Relaxed surfaces of Ti2MoPd (P4/mmm)

Miller indices refer to the conventional cell with roughly a = 3.2 Å, c = 6.3 Å. A slab's termination, or an adsorbate's site, needn't be the most stable one. Unless it was free, the lattice is the bulk crystal's, which may come from another functional.

A (001) slab with Pd beyond the crystal's formula (2 Mo, 3 Pd and 4 Ti atoms), relaxed in r2SCAN+rVV10:
9
Lattice="3.1557 0 0 0 3.1557 0 0 0 27.138" pbc="T T F"
Pd 1.578 1.578 7.497
Ti 0 0 8.924
Mo 1.578 1.578 10.469
Ti 0 0 11.93
Pd 1.578 1.578 13.569
Ti 0 0 15.208
Mo 1.578 1.578 16.669
Ti 0 0 18.214
Pd 1.578 1.578 19.641

A (001) slab with MoTi2 beyond the crystal's formula (2 Mo, 1 Pd and 4 Ti atoms), relaxed in r2SCAN+rVV10:
7
Lattice="3.1557 0 0 0 3.1557 0 0 0 23.8872" pbc="T T F"
Ti 0 0 7.402
Mo 1.578 1.578 8.806
Ti 0 0 10.319
Pd 1.578 1.578 11.944
Ti 0 0 13.568
Mo 1.578 1.578 15.081
Ti 0 0 16.485

A (001) slab (4 Mo, 4 Pd and 8 Ti atoms), relaxed in r2SCAN+rVV10:
16
Lattice="3.1557 0 0 0 6.3115 0 0 0 27.138" pbc="T T F"
Pd 1.578 4.734 7.53
Ti 0 3.161 8.974
Ti 0 6.307 8.974
Mo 1.578 1.578 10.425
Mo 1.578 4.734 10.476
Ti 0 0.002 11.938
Ti 0 3.154 11.938
Pd 1.578 1.578 13.569
Pd 1.578 4.734 13.569
Ti 0 0.002 15.2
Ti 0 3.154 15.2
Mo 1.578 1.578 16.713
Mo 1.578 4.734 16.661
Ti 0 3.161 18.164
Ti 0 6.307 18.164
Pd 1.578 4.734 19.608

A (001) slab with PdTi4 beyond the crystal's formula (1 Mo, 2 Pd and 6 Ti atoms), relaxed in r2SCAN+rVV10:
9
Lattice="3.1557 0 0 0 3.1557 0 0 0 27.138" pbc="T T F"
Ti 1.578 1.578 7.253
Ti 0 0 8.89
Pd 1.578 1.578 10.445
Ti 0 0 12.095
Mo 1.578 1.578 13.569
Ti 0 0 15.043
Pd 1.578 1.578 16.693
Ti 0 0 18.248
Ti 1.578 1.578 19.885

A (001) slab with Pd3Ti2 beyond the crystal's formula (1 Mo, 4 Pd and 4 Ti atoms), relaxed in r2SCAN+rVV10:
9
Lattice="3.1557 0 0 0 3.1557 0 0 0 27.138" pbc="T T F"
Pd 1.578 1.578 7.449
Ti 0 0 8.83
Pd 1.578 1.578 10.464
Ti 0 0 12.09
Mo 1.578 1.578 13.569
Ti 0 0 15.048
Pd 1.578 1.578 16.674
Ti 0 0 18.308
Pd 1.578 1.578 19.689
